Relaxed point defects in Ag4CdGe2S7 (Cc)

Each is one defect in a periodic cell, named by the atoms that it adds and removes. Nearby atoms may have rearranged, and its site needn't be the most stable one. Unless it was free, the lattice is the bulk crystal's, which may come from another functional.

One interstitial H atom (Ag24Cd6Ge12HS42, charge +1), loosely relaxed in r2SCAN:
85
Lattice="-0.6049 0 10.5705 8.7838 -10.2517 -0.0124 8.7838 10.2517 -0.0124" pbc="T T T"
S 11.614 -5.722 0.316
S 2.857 -2.302 0.309
S 11.644 1.106 0.326
Ag 12.626 -1.214 0.634
Ag 3.896 2.279 0.625
Ag 12.568 5.576 0.629
S 6.803 -1.262 1.079
S 15.566 2.204 1.109
S 6.791 5.565 1.079
S 1.898 0.79 1.523
Cd 7.321 -5.576 1.565
S 10.661 -2.488 1.605
Cd 7.451 1.168 1.644
S 10.631 4.302 1.647
Cd 7.409 7.995 1.612
Ge 11.116 -4.569 2.104
Ge 11.098 2.212 2.129
Ge 2.351 -1.351 2.19
S 5.38 -4.343 2.611
S 14.234 -0.956 2.574
S 5.457 2.461 2.586
H 1.566 1.298 2.737
Ge 5.995 -2.229 2.905
Ge 14.748 1.18 2.909
Ge 5.969 4.607 2.908
S 9.307 -5.408 3.138
S 9.419 1.229 3.231
S 9.399 8.01 3.217
Ag 9.814 -1.327 3.608
S 12.866 -4.588 3.67
S 4.103 -1.163 3.694
S 12.88 2.249 3.682
Ag 9.777 5.412 3.674
Ag 9.381 -7.542 4.314
S 7.502 -1.929 4.505
S 7.468 4.854 4.529
S 7.461 -9.012 4.588
Ag 13.351 -2.231 4.677
Ag 4.643 1.185 4.681
Ag 13.332 4.584 4.702
Ag 8.439 -4.156 5.245
Ag 8.493 2.632 5.186
Ag 8.49 9.265 5.264
S 11.352 -1.056 5.595
S 2.628 2.321 5.633
S 11.333 5.768 5.616
Ag 12.303 -5.539 5.976
Ag 3.509 -2.166 5.97
Ag 12.285 1.276 5.977
S 6.483 -5.567 6.345
S 15.241 -2.191 6.37
S 6.498 1.278 6.378
S 10.331 -4.254 6.897
Cd 7.154 -1.149 6.935
S 10.324 2.562 6.917
Cd 7.105 -7.985 6.951
S 1.567 -0.868 6.958
Cd 7.118 5.642 6.953
Ge 10.808 -2.166 7.396
Ge 2.018 1.22 7.441
Ge 10.794 4.643 7.414
S 5.158 -2.439 7.855
S 13.925 0.963 7.885
S 5.135 4.374 7.907
Ge 5.67 -4.577 8.168
Ge 14.459 -1.177 8.19
Ge 5.681 2.242 8.206
S 9.13 -8.005 8.504
S 9.136 -1.182 8.506
S 9.107 5.607 8.524
Ag 9.502 -5.427 8.889
Ag 9.503 1.381 8.916
S 12.591 4.593 8.939
Ag 9.453 8.13 8.87
S 12.584 -2.245 8.952
S 3.8 1.156 8.973
S 7.199 -4.816 9.762
S 7.199 1.984 9.806
S 7.213 8.882 9.806
Ag 13.051 -4.586 9.988
Ag 4.315 -1.213 9.979
Ag 13.057 2.239 9.979
Ag 8.037 -9.303 10.439
Ag 8.216 -2.602 10.455
Ag 8.188 4.204 10.493

One interstitial H atom (Ag24Cd6Ge12HS42, charge -1), loosely relaxed in r2SCAN:
85
Lattice="-0.6049 0 10.5705 8.7838 -10.2517 -0.0124 8.7838 10.2517 -0.0124" pbc="T T T"
Ag 8.667 -9.322 0.001
S 11.599 -5.735 0.339
S 2.818 -2.32 0.336
S 11.694 1.204 0.371
Ag 12.338 -1.168 0.506
Ag 3.779 2.182 0.686
Ag 12.559 5.589 0.707
S 6.819 -7.936 1.08
S 6.752 -1.226 1.099
S 6.839 5.325 1.053
Cd 7.518 7.796 1.544
S 10.57 4.321 1.636
Cd 7.426 -5.601 1.653
S 10.531 -2.584 1.693
S 1.825 0.89 1.66
Cd 7.458 1.181 1.671
H 13.649 -3.151 2.001
Ge 2.277 -1.197 2.133
Ge 11.04 -4.67 2.173
Ge 11.14 2.274 2.222
S 13.989 -1.867 2.312
S 5.43 -4.339 2.611
S 5.428 2.358 2.609
Ge 14.73 1.006 2.811
Ge 5.947 -2.21 2.92
Ge 5.95 4.495 2.916
S 9.427 1.223 3.236
S 9.367 8.104 3.233
S 9.376 -5.649 3.268
Ag 9.738 5.537 3.619
Ag 9.741 -8.251 3.676
S 12.798 -4.835 3.74
Ag 9.78 -1.346 3.697
S 4.053 -1.172 3.686
S 12.881 2.396 3.675
S 7.426 -8.612 4.538
S 7.458 -1.962 4.538
S 7.464 4.804 4.523
Ag 4.537 -5.559 4.737
Ag 4.531 1.138 4.725
Ag 13.354 -2.39 4.757
Ag 8.456 9.694 5.119
Ag 8.398 -4.23 5.187
Ag 8.515 2.607 5.208
S 11.392 -1.09 5.608
S 2.552 2.341 5.644
S 11.273 5.823 5.616
Ag 12.316 1.288 5.869
Ag 3.478 -2.109 5.996
Ag 12.222 -5.586 6.131
S 6.442 -5.551 6.403
S 15.283 -2.11 6.359
S 6.468 1.287 6.354
Cd 7.11 -8.018 6.947
S 10.25 -4.251 6.932
S 1.476 -0.843 6.911
S 10.354 2.579 6.93
Cd 7.109 5.706 6.902
Cd 7.133 -1.121 6.957
Ge 10.794 -2.179 7.407
Ge 1.969 1.232 7.431
Ge 10.785 4.678 7.408
S 5.125 -2.381 7.884
S 13.877 0.961 7.88
S 5.178 4.384 7.933
Ge 5.657 -4.525 8.199
Ge 14.443 -1.163 8.193
Ge 5.654 2.227 8.193
S 9.092 -8.035 8.539
S 9.145 -1.128 8.501
S 9.077 5.62 8.511
Ag 9.428 -5.484 8.927
S 12.576 -2.294 8.931
Ag 9.46 8.184 8.886
S 3.762 1.185 8.967
Ag 9.555 1.474 8.981
S 12.555 4.664 8.959
S 7.17 -4.713 9.806
S 7.166 1.85 9.775
S 7.196 8.9 9.81
Ag 4.233 -1.155 10.011
Ag 13.132 2.341 9.993
Ag 4.266 5.625 10.054
Ag 8.268 4.034 10.378
Ag 8.159 -2.492 10.467

One interstitial H atom (Ag24Cd6Ge12HS42, atomic moments summing to 0.7 μB), loosely relaxed in r2SCAN:
85
Lattice="-0.6049 0 10.5705 8.7838 -10.2517 -0.0124 8.7838 10.2517 -0.0124" pbc="T T T"
S 11.595 -5.754 0.326
S 2.825 -2.31 0.326
S 11.68 1.173 0.362
Ag 12.415 -1.167 0.599
Ag 3.787 2.172 0.679
Ag 12.549 5.607 0.691
S 6.801 -7.962 1.047
S 6.814 5.364 1.046
S 6.763 -1.256 1.093
Cd 7.563 7.785 1.545
Cd 7.428 -5.562 1.637
S 10.573 4.321 1.627
S 10.559 -2.586 1.678
S 1.829 0.889 1.669
Cd 7.433 1.161 1.669
H 13.685 -2.873 2.069
Ge 2.299 -1.2 2.134
Ge 11.047 -4.679 2.153
Ge 11.087 2.26 2.179
S 14.13 -1.64 2.461
S 5.417 -4.353 2.602
S 5.42 2.371 2.609
Ge 14.709 1.261 2.847
Ge 5.95 -2.219 2.92
Ge 5.948 4.507 2.907
S 9.414 1.216 3.238
S 9.406 8.072 3.232
S 9.365 -5.653 3.252
Ag 9.732 5.506 3.622
Ag 9.742 -8.236 3.674
S 12.814 -4.763 3.704
Ag 9.77 -1.36 3.673
S 4.065 -1.172 3.689
S 12.835 2.381 3.696
S 7.434 -8.736 4.523
S 7.46 -1.973 4.535
S 7.455 4.815 4.518
Ag 4.544 -5.544 4.739
Ag 4.525 1.149 4.729
Ag 13.327 -2.389 4.827
Ag 8.473 9.572 5.129
Ag 8.434 -4.215 5.189
Ag 8.483 2.609 5.212
S 11.358 -1.088 5.612
S 2.533 2.343 5.638
S 11.276 5.795 5.61
Ag 12.281 1.269 5.905
Ag 3.466 -2.134 5.99
Ag 12.238 -5.582 6.078
S 6.46 -5.562 6.38
S 15.281 -2.128 6.379
S 6.46 1.277 6.355
S 10.275 -4.251 6.924
S 1.484 -0.855 6.918
S 10.333 2.568 6.928
Cd 7.101 5.681 6.912
Cd 7.089 -8.009 6.957
Cd 7.128 -1.13 6.953
Ge 10.787 -2.176 7.422
Ge 1.974 1.222 7.429
Ge 10.775 4.662 7.409
S 5.129 -2.414 7.872
S 13.882 0.956 7.874
S 5.155 4.378 7.922
Ge 5.652 -4.553 8.189
Ge 14.44 -1.174 8.204
Ge 5.649 2.225 8.191
S 9.084 -8.038 8.52
S 9.127 -1.147 8.515
S 9.078 5.617 8.512
Ag 9.454 -5.487 8.897
Ag 9.448 8.175 8.89
S 12.568 -2.273 8.96
S 3.761 1.169 8.962
Ag 9.531 1.446 8.966
S 12.551 4.648 8.956
S 7.179 -4.77 9.788
S 7.157 1.86 9.782
S 7.193 8.901 9.821
Ag 4.254 -1.171 9.998
Ag 13.082 2.322 9.961
Ag 4.251 5.634 10.039
Ag 8.252 4.042 10.379
Ag 8.113 -9.354 10.546
Ag 8.17 -2.54 10.461

One interstitial Cl atom (Ag24Cd6ClGe12S42, charge -1), loosely relaxed in r2SCAN:
85
Lattice="-0.6049 0 10.5705 8.7838 -10.2517 -0.0124 8.7838 10.2517 -0.0124" pbc="T T T"
Ag 8.736 -9.365 0
Ag 8.756 -2.498 -0.012
S 2.883 -2.339 0.302
S 11.733 0.876 0.443
S 11.299 -6.001 0.625
Ag 4.017 -4.589 0.586
Ag 3.93 2.054 0.598
Ag 12.653 -1.527 0.76
S 15.519 2.214 1.117
S 6.833 -1.096 1.176
Cl 7.696 4.171 1.279
S 5.461 6.383 1.39
S 10.932 4.227 1.508
Cd 7.445 -5.627 1.608
S 1.879 0.836 1.65
Cd 7.382 1.502 1.62
Cd 7.408 7.968 1.608
S 10.564 -2.61 1.752
Ge 2.306 -1.263 2.121
Ge 11.191 2.159 2.142
Ge 11.008 -4.676 2.376
S 5.502 -4.29 2.589
S 14.28 -0.87 2.683
S 5.281 2.506 2.678
Ge 6.009 -2.156 2.934
Ge 5.798 4.715 2.855
Ge 14.767 1.243 2.989
S 9.426 1.284 3.201
S 9.401 7.947 3.158
S 9.249 -5.629 3.37
Ag 9.77 5.294 3.456
Ag 9.838 -8.152 3.582
Ag 9.755 -1.242 3.637
S 4.059 -1.204 3.698
S 12.891 2.285 3.773
S 12.641 -4.787 4.011
S 7.39 5.016 4.449
S 7.552 -8.809 4.572
Ag 13.29 -2.384 4.594
S 7.492 -1.946 4.573
Ag 4.622 -5.561 4.657
Ag 4.488 1.117 4.705
Ag 8.463 2.811 5.035
Ag 8.458 9.368 5.116
Ag 8.435 -4.162 5.265
S 11.311 5.762 5.472
S 11.352 -1.098 5.612
S 2.519 2.299 5.681
Ag 3.469 -2.178 6.007
Ag 12.239 1.229 6.006
S 6.5 1.288 6.249
S 15.21 -2.116 6.339
Ag 12.23 -5.723 6.38
S 6.484 -5.563 6.373
S 10.26 2.595 6.838
S 1.477 -0.91 6.947
Cd 7.107 5.726 6.882
Cd 7.157 -7.985 6.965
S 10.271 -4.265 6.982
Cd 7.172 -1.077 6.977
Ge 10.833 4.67 7.297
Ge 10.836 -2.19 7.429
Ge 1.982 1.164 7.458
S 5.162 -2.423 7.867
S 13.924 0.997 7.883
S 5.293 4.305 8.049
Ge 5.69 -4.563 8.183
Ge 14.424 -1.156 8.183
Ge 5.769 2.119 8.168
S 9.156 5.622 8.414
S 9.165 -1.195 8.54
S 9.136 -8.032 8.569
S 12.592 -2.282 8.937
S 3.842 1.075 8.922
Ag 9.906 1.235 8.86
S 12.594 4.578 8.874
Ag 9.616 -5.422 9.043
Ag 9.434 8.181 8.96
S 7.307 1.554 9.637
S 7.211 -4.752 9.791
S 7.174 8.912 9.807
Ag 12.992 2.203 9.993
Ag 8.859 3.683 9.977
Ag 4.021 4.911 10.043
Ag 4.384 -1.26 10.073

One interstitial Cl atom (Ag24Cd6ClGe12S42, charge +1), loosely relaxed in r2SCAN:
85
Lattice="-0.6049 0 10.5705 8.7838 -10.2517 -0.0124 8.7838 10.2517 -0.0124" pbc="T T T"
Ag 8.66 -2.633 0.018
S 2.764 -2.335 0.247
S 11.636 1.147 0.249
S 11.572 -5.781 0.438
Ag 12.502 5.587 0.597
Ag 12.55 -1.183 0.715
Ag 3.786 2.147 0.774
S 6.678 -1.188 0.945
S 15.6 2.125 1.039
S 6.73 5.583 1.137
Cd 7.482 -5.734 1.628
S 10.609 -2.565 1.616
Cd 7.345 8.026 1.616
S 1.801 0.87 1.674
S 10.608 4.308 1.685
Cd 7.375 1.187 1.772
Ge 2.222 -1.247 2.061
Ge 11.123 2.21 2.078
Ge 11.052 -4.629 2.219
S 5.424 -4.482 2.475
Ge 5.834 -2.331 2.647
S 14.192 -0.936 2.613
S 5.408 2.493 2.693
Ge 14.778 1.192 2.878
Ge 5.931 4.641 2.984
S 9.472 1.188 3.184
S 9.337 8.052 3.178
S 9.353 -5.572 3.326
S 3.991 -1.387 3.578
Ag 9.939 -1.358 3.624
S 12.899 2.271 3.629
Ag 9.736 5.541 3.648
Ag 9.892 -8.142 3.715
S 12.834 -4.547 3.748
S 7.469 -2.141 4.224
S 7.532 -8.793 4.476
Ag 4.594 0.872 4.588
Ag 13.295 4.613 4.639
S 7.422 4.96 4.597
Ag 13.29 -2.166 4.736
Ag 8.913 2.984 4.845
S 7.005 -0.319 5.124
Ag 8.475 9.465 5.161
Ag 8.394 -4.231 5.355
S 2.788 2.295 5.609
S 11.312 5.777 5.621
S 11.283 -0.993 5.681
Ag 12.307 1.342 5.929
Ag 3.464 -2.135 5.972
Ag 12.195 -5.549 6.051
S 15.254 -2.102 6.348
S 6.401 -5.569 6.355
Cl 6.473 2.084 6.644
Cd 7.131 -7.979 6.864
S 1.546 -0.809 6.908
S 10.289 2.558 6.892
S 10.272 -4.183 6.992
Cd 7.006 5.719 7.015
Cd 7.248 -1.378 7.353
Ge 2.021 1.277 7.388
Ge 10.747 4.641 7.401
Ge 10.813 -2.112 7.493
S 13.939 1.028 7.835
S 5.095 -2.491 7.865
S 4.939 4.698 8.136
Ge 5.616 -4.633 8.212
Ge 14.469 -1.102 8.166
S 9.122 -7.964 8.431
Ge 5.502 2.614 8.535
S 9.06 5.618 8.503
S 9.229 -1.138 8.752
Ag 9.394 8.184 8.8
Ag 9.375 1.511 8.922
S 12.528 4.56 8.946
Ag 9.519 -5.438 8.979
S 12.593 -2.133 8.981
S 3.764 1.246 8.996
S 7.17 -4.852 9.787
S 7.176 8.888 9.803
Ag 4.139 -1.147 9.894
S 7.115 2.073 9.938
Ag 13.099 2.227 9.964
Ag 12.861 -4.343 10.26
Ag 8.251 -9.397 10.401
Ag 8.173 4.297 10.54

One interstitial Cl atom (Ag24Cd6ClGe12S42, atomic moments summing to 0.8 μB), loosely relaxed in r2SCAN:
85
Lattice="-0.6049 0 10.5705 8.7838 -10.2517 -0.0124 8.7838 10.2517 -0.0124" pbc="T T T"
Ag 8.755 -9.31 -0.012
S 2.873 -2.281 0.273
S 11.806 0.683 0.546
S 11.261 -6.033 0.645
Ag 3.954 -4.53 0.556
Ag 3.925 1.993 0.568
S 15.495 2.213 1.113
Cl 7.661 4.446 1.117
Ag 12.718 -1.663 1.228
S 6.833 -1.056 1.192
S 14.209 -3.829 1.285
S 10.953 4.094 1.415
Cd 7.498 7.932 1.534
Cd 7.426 -5.616 1.594
Cd 7.419 1.63 1.586
S 10.485 -2.65 1.716
S 1.868 0.848 1.674
Ge 2.314 -1.251 2.124
Ge 11.232 2.065 2.171
Ge 10.951 -4.701 2.391
S 5.473 -4.29 2.554
S 5.291 2.584 2.621
S 14.465 -0.908 2.823
Ge 5.998 -2.155 2.924
Ge 5.731 4.791 2.874
Ge 14.809 1.268 3.008
S 9.43 7.913 3.146
S 9.404 1.302 3.209
Ag 9.797 5.22 3.333
S 9.206 -5.642 3.394
Ag 9.835 -8.152 3.615
Ag 9.71 -1.234 3.624
S 4.064 -1.188 3.704
S 12.907 2.247 3.793
S 12.608 -4.733 4.023
S 7.389 5.083 4.391
S 7.579 -8.802 4.595
Ag 4.617 -5.527 4.647
S 7.477 -1.992 4.576
Ag 13.276 -2.36 4.707
Ag 4.536 1.149 4.652
Ag 8.45 2.868 5.063
Ag 8.47 9.364 5.081
Ag 8.38 -4.214 5.329
S 11.262 5.722 5.44
S 11.312 -1.088 5.605
S 2.563 2.317 5.657
Ag 3.45 -2.245 5.993
Ag 12.211 1.223 6.044
S 6.501 1.328 6.244
Ag 12.24 -5.731 6.445
S 6.452 -5.601 6.374
S 15.224 -2.118 6.368
S 1.491 -0.895 6.906
S 10.248 2.586 6.885
Cd 7.154 5.73 6.865
Cd 7.186 -7.99 6.995
S 10.275 -4.246 6.969
Cd 7.132 -1.07 6.956
Ge 10.832 4.671 7.306
Ge 10.826 -2.169 7.448
Ge 2.008 1.171 7.426
S 5.146 -2.45 7.864
S 13.947 0.992 7.869
S 5.331 4.34 8.068
Ge 5.688 -4.587 8.189
Ge 14.407 -1.165 8.2
Ge 5.776 2.15 8.171
S 9.159 5.632 8.432
S 9.129 -1.191 8.527
S 9.179 -8.019 8.55
S 3.862 1.081 8.899
Ag 10.064 1.208 8.922
S 12.589 4.555 8.884
Ag 9.428 8.192 8.915
Ag 9.71 -5.404 9.018
S 12.557 -2.232 8.982
S 7.324 1.544 9.632
S 7.24 -4.805 9.768
S 7.188 8.953 9.802
Ag 3.843 4.938 9.941
Ag 12.948 2.108 9.965
Ag 8.852 3.604 9.951
Ag 4.41 -1.258 10.066
Ag 8.045 -2.492 10.509

One interstitial Na atom (Ag24Cd6Ge12NaS42, charge +1), relaxed in r2SCAN:
85
Lattice="-0.6049 0 10.5705 8.7838 -10.2517 -0.0124 8.7838 10.2517 -0.0124" pbc="T T T"
S 11.669 -5.728 0.326
S 2.854 -2.33 0.328
S 11.627 1.088 0.34
Na 9.362 -7.196 0.576
Ag 3.885 2.145 0.641
Ag 12.519 5.547 0.62
Ag 12.583 -1.247 0.654
S 6.792 -1.276 1.103
S 15.517 2.258 1.143
S 6.761 5.613 1.102
S 10.619 -2.534 1.634
S 1.866 0.832 1.598
Cd 7.44 1.166 1.624
S 10.605 4.282 1.664
Cd 7.414 8.034 1.712
Cd 7.127 -5.516 1.801
Ge 11.093 -4.606 2.139
Ge 11.077 2.194 2.143
Ge 2.326 -1.256 2.158
S 14.212 -0.919 2.58
S 5.455 2.465 2.576
S 5.216 -4.267 2.698
Ge 5.942 -2.176 2.948
Ge 14.733 1.216 2.937
Ge 5.965 4.604 2.908
S 9.364 -5.676 3.115
S 9.393 1.207 3.23
S 9.428 8.036 3.247
Ag 9.778 -8.274 3.621
Ag 9.777 -1.338 3.63
S 12.86 -4.578 3.669
S 4.079 -1.092 3.71
S 12.844 2.234 3.72
Ag 9.777 5.449 3.673
S 7.488 -8.825 4.545
S 7.495 -2.012 4.53
S 7.463 4.853 4.528
Ag 13.345 -2.211 4.675
Ag 4.639 1.255 4.709
Ag 13.323 4.525 4.789
Ag 8.456 -4.275 5.13
Ag 8.504 2.641 5.174
Ag 8.474 9.447 5.212
S 11.339 -1.043 5.6
S 2.57 2.34 5.57
S 11.326 5.765 5.641
Ag 12.293 -5.585 5.949
Ag 3.537 -2.167 5.98
Ag 12.306 1.266 6.043
S 15.256 -2.147 6.342
S 6.502 -5.583 6.394
S 6.523 1.269 6.369
S 10.323 -4.256 6.844
Cd 7.109 -8.016 6.948
Cd 7.131 -1.163 6.929
S 1.567 -0.848 6.917
S 10.311 2.546 6.931
Cd 7.117 5.685 6.94
Ge 10.792 -2.174 7.38
Ge 2.066 1.241 7.385
Ge 10.783 4.626 7.424
S 5.17 -2.474 7.909
S 13.955 0.956 7.939
S 5.139 4.376 7.868
Ge 5.678 -4.614 8.215
Ge 14.455 -1.196 8.183
Ge 5.705 2.248 8.185
S 9.16 -8.002 8.455
S 9.108 -1.23 8.513
S 9.092 5.585 8.527
Ag 9.526 8.087 8.821
S 12.559 -2.242 8.936
S 3.829 1.156 8.931
Ag 9.484 1.323 8.909
Ag 9.517 -5.148 8.956
S 12.581 4.57 8.951
S 7.207 2.019 9.803
S 7.158 8.639 9.795
S 7.151 -4.919 9.886
Ag 4.308 5.676 9.943
Ag 4.292 -1.201 10.009
Ag 13.043 2.245 10.019
Ag -0.079 0.292 10.051
Ag 8.2 -2.682 10.455
Ag 8.129 4.254 10.539

One interstitial Na atom (Ag24Cd6Ge12NaS42, charge -1), loosely relaxed in r2SCAN:
85
Lattice="-0.6049 0 10.5705 8.7838 -10.2517 -0.0124 8.7838 10.2517 -0.0124" pbc="T T T"
S 11.712 1.071 0.25
S 11.75 -5.672 0.352
S 2.747 -2.378 0.378
Ag 12.57 5.57 0.647
Ag 12.545 -1.258 0.834
Ag 3.106 2.127 0.834
S 6.738 -1.273 1.103
S 15.549 2.168 1.05
S 6.71 5.578 1.122
S 10.594 4.245 1.541
Cd 7.452 -5.68 1.642
Cd 7.472 1.18 1.581
S 10.575 -2.574 1.676
Cd 7.445 7.98 1.651
S 1.491 0.705 1.951
Ge 11.123 2.171 2.037
Ge 11.107 -4.639 2.187
Ge 2.238 -1.344 2.227
S 5.425 -4.441 2.544
S 5.404 2.49 2.521
S 14.273 -0.959 2.633
Ge 5.959 -2.305 2.897
Ge 14.766 1.197 2.887
Ge 5.935 4.61 2.968
S 9.452 -5.747 3.199
S 9.457 1.211 3.152
S 9.366 7.867 3.298
Ag 9.673 -1.315 3.639
S 12.873 2.255 3.621
Ag 9.793 5.271 3.628
S 4.077 -1.233 3.693
S 12.837 -4.594 3.763
Ag 9.984 -8.247 4.045
S 7.485 -8.738 4.501
S 7.488 -2.227 4.495
S 7.441 4.931 4.561
Ag 13.334 -2.245 4.742
Ag 4.682 1.106 4.703
Ag 13.354 4.601 4.662
Ag 8.703 2.801 5.049
Ag 8.553 9.554 5.07
Ag 8.542 -4.414 5.19
S 11.292 -1.073 5.573
S 11.354 5.783 5.575
S 6.904 1.199 5.902
Ag 12.289 1.246 5.896
S 2.773 2.299 5.908
Ag 3.487 -2.12 6.045
Ag 12.395 -5.49 6.139
S 15.289 -2.014 6.333
S 6.463 -5.551 6.358
Cd 7.159 -1.098 6.805
Cd 7.1 -7.968 6.911
S 1.466 -0.859 6.925
S 10.384 2.578 6.916
S 10.323 -4.26 6.959
Cd 7.124 5.83 6.989
Ge 10.745 -2.151 7.396
Ge 10.828 4.673 7.379
Ge 2.006 1.151 7.669
Ge 5.54 2.079 7.685
S 13.906 1.038 7.842
S 5.211 -2.402 7.88
S 5.259 4.607 7.997
Ge 5.709 -4.544 8.188
Ge 14.453 -1.09 8.16
S 9.015 -8.01 8.518
S 9.066 -1.202 8.496
S 9.161 5.619 8.511
Ag 9.448 1.374 8.885
S 12.606 4.653 8.927
Ag 9.44 8.187 8.901
Ag 9.538 -5.474 8.969
S 12.496 -1.979 8.95
S 3.462 1.027 9.347
S 7.08 1.771 9.697
S 7.214 -4.823 9.805
S 7.15 8.851 9.808
Ag 12.996 -4.174 9.935
Ag 13.063 2.336 9.926
Ag 4.219 -1.3 10.005
Ag 8.417 3.797 10.181
Na 4.996 3.33 10.41
Ag 8.146 -9.398 10.476
Ag 8.138 -2.56 10.483

One interstitial Na atom (Ag24Cd6Ge12NaS42, atomic moments summing to 0.7 μB), relaxed in r2SCAN:
85
Lattice="-0.6049 0 10.5705 8.7838 -10.2517 -0.0124 8.7838 10.2517 -0.0124" pbc="T T T"
S 11.753 -5.72 0.34
S 2.803 -2.356 0.35
S 11.692 1.071 0.294
Ag 3.195 2.027 0.608
Ag 12.559 5.56 0.641
Ag 12.557 -1.264 0.794
S 6.75 -1.265 1.09
S 15.562 2.153 1.062
S 6.724 5.617 1.176
Cd 7.425 -5.677 1.629
S 10.597 -2.61 1.622
S 10.594 4.252 1.592
Cd 7.439 1.146 1.69
Cd 7.447 8.044 1.658
S 1.582 0.734 1.861
Ge 11.119 2.178 2.085
Ge 11.101 -4.674 2.172
Ge 2.266 -1.327 2.198
S 5.39 2.501 2.539
S 5.419 -4.424 2.55
S 14.246 -0.959 2.626
Ge 5.961 -2.294 2.891
Ge 14.756 1.191 2.895
Ge 5.93 4.623 3.007
S 9.417 -5.708 3.2
S 9.459 1.186 3.201
S 9.387 7.901 3.268
Ag 9.761 -1.382 3.598
S 12.877 2.259 3.648
Ag 9.757 5.316 3.65
S 4.082 -1.228 3.686
S 12.822 -4.597 3.77
Ag 9.851 -8.215 3.908
S 7.464 -8.808 4.531
S 7.501 -2.118 4.476
S 7.444 4.878 4.601
Ag 4.587 -5.652 4.684
Ag 13.335 -2.23 4.734
Ag 4.604 1.108 4.663
Ag 8.608 2.693 5.101
Ag 8.514 9.475 5.105
Ag 8.523 -4.316 5.176
S 11.297 -1.059 5.575
S 11.353 5.761 5.568
S 2.691 2.329 5.757
Ag 12.29 1.259 5.927
Ag 3.484 -2.149 6.02
Ag 12.336 -5.53 6.128
S 6.714 1.189 6.065
S 15.276 -2.078 6.344
S 6.482 -5.543 6.357
Cd 7.136 -1.175 6.844
Cd 7.119 -7.953 6.926
S 1.491 -0.864 6.911
S 10.352 2.569 6.92
S 10.309 -4.252 6.951
Cd 7.091 5.766 7.004
Ge 10.748 -2.148 7.386
Ge 10.816 4.664 7.375
Ge 2.016 1.184 7.517
S 13.927 1.03 7.849
S 5.167 -2.424 7.887
Ge 5.675 2.168 7.904
S 5.19 4.52 8.018
Ge 5.691 -4.562 8.187
Ge 14.461 -1.102 8.156
S 9.081 -8.022 8.509
S 9.069 -1.188 8.491
S 9.149 5.642 8.493
S 12.509 -2.016 8.932
Ag 9.493 1.362 8.903
S 12.592 4.622 8.924
Ag 9.464 8.219 8.911
Ag 9.525 -5.465 8.959
S 3.67 1.102 9.082
S 7.204 -4.834 9.798
S 7.118 1.831 9.76
S 7.16 8.832 9.797
Ag 13.062 2.301 9.949
Ag 4.229 -1.21 10.007
Ag 12.964 -4.102 10.115
Ag 8.5 3.854 10.178
Ag 8.147 -9.42 10.45
Ag 8.141 -2.577 10.455
Na 5.056 3.429 10.536

One interstitial B atom (Ag24BCd6Ge12S42, charge +3), loosely relaxed in r2SCAN:
85
Lattice="-0.6049 0 10.5705 8.7838 -10.2517 -0.0124 8.7838 10.2517 -0.0124" pbc="T T T"
S 11.705 -5.746 0.241
S 11.463 1.306 0.194
S 2.662 -2.451 0.44
Ag 4.122 -4.446 0.499
Ag 12.558 -0.992 0.528
Ag 3.643 2.105 0.625
S 6.73 5.576 0.901
S 6.736 -1.421 1.003
S 15.626 2.099 1.021
Cd 7.142 1.005 1.415
Cd 7.238 8.042 1.52
Cd 7.5 -5.727 1.637
S 10.72 -2.502 1.574
S 1.751 0.845 1.637
Ge 11.158 -4.616 2.021
Ge 11.183 2.223 2.115
Ge 2.216 -1.219 2.195
S 10.271 4.337 2.198
S 14.11 -0.917 2.545
S 5.328 2.355 2.525
S 5.456 -4.463 2.589
Ge 5.916 4.478 2.622
Ge 14.798 1.169 2.847
Ge 5.922 -2.302 2.881
S 9.503 -5.581 3.186
S 9.202 1.652 3.21
B 8.998 3.48 3.181
S 9.133 8.29 3.191
Ag 9.822 -8.161 3.633
S 13.02 -4.58 3.554
S 12.911 2.31 3.607
Ag 9.802 -1.845 3.73
S 4.03 -1.24 3.672
S 7.714 4.345 4.193
S 7.484 -8.738 4.478
S 7.431 -1.928 4.472
Ag 9.306 6.312 4.586
Ag 4.58 -5.629 4.735
Ag 13.276 -2.211 4.674
Ag 4.371 1.106 4.654
Ag 8.413 -4.214 5.155
Ag 8.322 9.55 5.327
S 11.278 -1.008 5.544
S 2.526 2.44 5.644
S 11.395 5.781 5.711
Ag 12.299 -5.451 5.786
Ag 12.425 1.239 5.844
Ag 3.541 -2.075 6.012
Ag 8.269 2.39 6.09
S 15.235 -2.286 6.286
S 6.489 -5.574 6.36
S 6.248 1.086 6.394
S 10.342 -4.248 6.815
Cd 7.195 -7.984 6.933
Cd 7.066 -1.332 6.944
S 1.529 -0.808 6.851
S 10.519 2.554 6.94
Ge 10.773 -2.165 7.347
Ge 1.998 1.271 7.411
Cd 7.247 5.79 7.363
Ge 10.912 4.639 7.51
S 5.215 4.34 7.666
S 13.98 0.916 7.78
S 5.098 -2.526 7.964
Ge 14.439 -1.231 8.101
Ge 5.728 -4.641 8.229
Ge 5.61 2.201 8.213
S 9.123 -8.039 8.549
S 9.069 -1.263 8.488
Ag 9.307 1.235 8.639
S 9.332 5.68 8.699
Ag 9.574 -5.464 8.804
S 12.532 -2.203 8.909
Ag 9.627 8.446 8.933
S 3.752 1.14 8.991
S 12.68 4.464 9.011
Ag 13.008 -4.636 9.639
S 7.185 8.67 9.683
S 7.27 -4.931 9.791
S 7.195 2.111 9.79
Ag 4.061 -1.314 10.016
Ag 13.135 1.951 9.958
Ag 8.167 -9.598 10.385
Ag 8.268 -2.737 10.462
Ag 8.207 4.383 10.528
